Relaxed structures: CaCu4In8

One point defect at a time was put into CaCu4In8: In vacancy (site 1 of 4); In vacancy (site 2 of 4); In vacancy (site 4 of 4). The perfect cell has 26 atoms. Its lattice was held, and the atoms relaxed.

CaCu4In8 (C2/m), relaxed in r2SCAN+D4:
{"group": "C2/m", "cell": {"a": 11.106, "b": 9.538, "c": 5.652, "beta": 120.59}, "sites": [["Ca", "2a", 0, 0, 0], ["Cu", "4e", 0.25, 0.25, 0], ["Cu", "4f", 0.25, 0.25, 0.5], ["In", "4g", 0, 0.338, 0], ["In", "4h", 0, 0.2199, 0.5], ["In", "4i", 0.1635, 0.5, 0.6637], ["In", "4i", 0.2182, 0, 0.718]]}

A neutral In vacancy (site 1 of 4) in CaCu4In8 (C2/m), 26-atom cell, relaxed in r2SCAN:
25
Lattice="-4.7881 4.7988 -2.8427 4.7881 4.7988 -2.8427 4.7881 -4.7988 -8.528" pbc="T T T"
Cu 7.202 2.308 -12.664
In 4.678 2.396 -11.364
In 2.778 4.751 -11.36
Cu 7.123 2.457 -9.887
Cu 2.385 2.454 -9.807
In 2.103 -0.071 -8.667
In 4.812 -1.552 -8.519
In 4.754 1.489 -8.536
In -0.014 2.119 -8.495
In 1.548 4.799 -8.528
Ca 4.771 4.799 -8.528
Cu 7.102 2.469 -7.18
Cu 2.385 7.144 -7.249
Cu 2.314 2.33 -7.033
In 3.162 0 -5.685
In 4.774 2.679 -5.718
In -0.034 3.31 -5.678
In 2.778 4.847 -5.696
In 0.024 6.351 -5.694
Cu 2.335 2.342 -4.326
In -0.11 2.402 -2.849
Ca -4.534 4.799 -2.843
In 1.728 4.799 -2.843
In 2.103 0.071 -2.704
Cu 2.414 2.49 -1.55

A neutral In vacancy (site 1 of 4) in CaCu4In8 (C2/m), 26-atom cell, relaxed in PBEsol:
25
Lattice="-4.7673 4.7749 -2.8093 4.7673 4.7749 -2.8093 4.7673 -4.7752 -8.4283" pbc="T T T"
Cu 7.146 2.305 -12.561
In 4.664 2.398 -11.232
In 2.778 4.739 -11.228
Cu 2.364 2.429 -9.738
In 2.094 -0.072 -8.592
In 4.782 -1.54 -8.413
In 4.74 1.485 -8.431
In -0.005 2.099 -8.395
In 1.543 4.775 -8.428
Ca 4.757 4.775 -8.428
Cu 2.364 7.12 -7.119
Cu 2.33 -2.33 -6.97
Cu 2.325 2.324 -6.972
In 4.762 2.675 -5.651
In 3.15 0 -5.619
In -0.027 3.29 -5.616
In 2.778 4.811 -5.628
In 0.014 6.314 -5.634
Cu 2.325 -2.324 -4.266
Cu 2.33 2.33 -4.268
In -0.104 2.377 -2.815
Ca -4.54 4.775 -2.809
In 1.709 4.775 -2.809
In 2.094 0.071 -2.645
Cu 2.379 2.47 -1.486

A neutral In vacancy (site 2 of 4) in CaCu4In8 (C2/m), 26-atom cell, relaxed in r2SCAN:
25
Lattice="-4.7881 4.7988 -2.8427 4.7881 4.7988 -2.8427 4.7881 -4.7988 -8.528" pbc="T T T"
In 4.788 2.701 -11.389
In 2.684 4.829 -11.403
Cu 2.355 2.387 -10.006
In 2.104 0.03 -8.561
In 1.534 4.889 -8.561
Ca 4.788 -4.72 -8.483
In 4.788 -1.568 -8.527
In 4.788 1.661 -8.525
In 0 2.299 -8.315
Cu 2.433 -2.411 -7.164
Cu 2.46 2.399 -7.172
Cu 7.116 2.399 -7.172
Cu 2.404 7.116 -7.036
In 3.254 0.09 -5.718
Ca 0 0.215 -5.736
In 4.788 2.919 -5.686
In -2.325 4.64 -5.675
In 2.325 4.64 -5.675
In 0 6.485 -5.709
Cu 2.384 2.317 -4.193
Cu -2.481 7.09 -4.21
Cu 2.481 7.09 -4.21
In 0 1.872 -2.921
In -1.49 4.69 -2.835
In 1.49 4.69 -2.835

A neutral In vacancy (site 2 of 4) in CaCu4In8 (C2/m), 26-atom cell, relaxed in PBEsol:
25
Lattice="-4.7673 4.7749 -2.8093 4.7673 4.7749 -2.8093 4.7673 -4.7752 -8.4283" pbc="T T T"
In 4.767 2.661 -11.259
In 2.72 4.806 -11.276
Cu 2.346 2.39 -9.872
In 2.047 0.031 -8.466
In 1.527 4.879 -8.483
Ca 4.767 -4.679 -8.383
In 4.767 -1.55 -8.418
In 4.767 1.622 -8.42
In 0 2.31 -8.168
Cu 2.421 -2.385 -7.063
Cu 2.464 2.394 -7.09
Cu 7.071 2.394 -7.09
Cu 2.402 7.074 -6.976
In 3.241 0.104 -5.673
Ca 0 0.168 -5.67
In 0 6.477 -5.662
In 4.767 2.959 -5.622
In -2.28 4.615 -5.61
In 2.28 4.615 -5.61
Cu 2.365 2.299 -4.167
Cu -2.477 7.043 -4.155
Cu 2.477 7.043 -4.155
In 0 1.834 -2.899
In -1.486 4.65 -2.784
In 1.486 4.65 -2.784

A neutral In vacancy (site 4 of 4) in CaCu4In8 (C2/m), 26-atom cell, relaxed in r2SCAN:
25
Lattice="-4.7881 4.7988 -2.8427 4.7881 4.7988 -2.8427 4.7881 -4.7988 -8.528" pbc="T T T"
In 3.117 4.47 -11.381
In 3.269 0.135 -11.297
In 6.307 0.135 -11.297
Cu 2.306 2.283 -9.975
Cu 7.27 2.283 -9.975
Cu 2.499 -2.473 -9.88
Cu 7.077 -2.473 -9.88
In 4.788 1.529 -8.785
In 1.581 4.882 -8.678
In 4.788 -1.457 -8.508
In 1.671 -0.328 -8.538
In 0 2.167 -8.477
Ca 4.788 4.747 -8.431
Cu 2.524 2.413 -7.403
Cu 7.052 2.413 -7.403
In 3.207 0.083 -5.836
In 2.601 4.75 -5.751
In 0 3.238 -5.681
In 4.788 2.661 -5.645
In 0 6.504 -5.277
Cu -2.532 2.572 -3.96
Cu 2.532 2.572 -3.96
In 2.187 -0.049 -2.908
In 0 2.135 -2.872
Ca 0 0.084 -0.13

A neutral In vacancy (site 4 of 4) in CaCu4In8 (C2/m), 26-atom cell, relaxed in PBEsol:
25
Lattice="-4.7673 4.7749 -2.8093 4.7673 4.7749 -2.8093 4.7673 -4.7752 -8.4283" pbc="T T T"
In 3.253 0.124 -11.158
In 6.282 0.124 -11.158
In 3.13 4.42 -11.25
Cu 2.498 -2.473 -9.768
Cu 7.036 -2.473 -9.768
Cu 2.291 2.267 -9.845
Cu 7.244 2.267 -9.845
In 4.767 1.549 -8.676
In 1.572 4.859 -8.576
In 4.767 -1.429 -8.405
In 1.637 -0.355 -8.441
In 0 2.139 -8.376
Ca 4.767 4.745 -8.327
Cu 2.493 2.399 -7.275
Cu 7.041 2.399 -7.275
In 3.195 0.084 -5.766
In 2.601 4.737 -5.683
In 4.767 2.664 -5.578
In 0 3.243 -5.622
In 0 6.499 -5.224
Cu -2.493 2.535 -3.968
Cu 2.493 2.535 -3.968
In 2.167 -0.038 -2.873
In 0 2.123 -2.841
Ca 0 0.105 -0.134

A neutral In vacancy (site 4 of 4) in CaCu4In8 (C2/m), 26-atom cell, relaxed in r2SCAN+D4:
25
Lattice="-4.769 4.7799 -2.8261 4.769 4.7799 -2.8261 4.769 -4.7799 -8.4783" pbc="T T T"
In 3.109 4.447 -11.313
In 3.256 0.137 -11.23
In 6.282 0.137 -11.23
Cu 2.308 2.282 -9.896
Cu 7.23 2.282 -9.896
Cu 2.481 -2.455 -9.838
Cu 7.057 -2.455 -9.838
In 4.769 1.532 -8.721
In 1.573 4.854 -8.618
In 4.769 -1.446 -8.455
In 1.66 -0.332 -8.487
In 0 2.147 -8.433
Ca 4.769 4.739 -8.382
Cu 2.49 2.39 -7.309
Cu 7.048 2.39 -7.309
In 3.196 0.074 -5.792
In 0 3.232 -5.655
In 2.599 4.744 -5.713
In 4.769 2.655 -5.618
In 0 6.482 -5.27
Cu -2.49 2.538 -4.001
Cu 2.49 2.538 -4.001
In 2.17 -0.035 -2.887
In 0 2.137 -2.85
Ca 0 0.086 -0.127
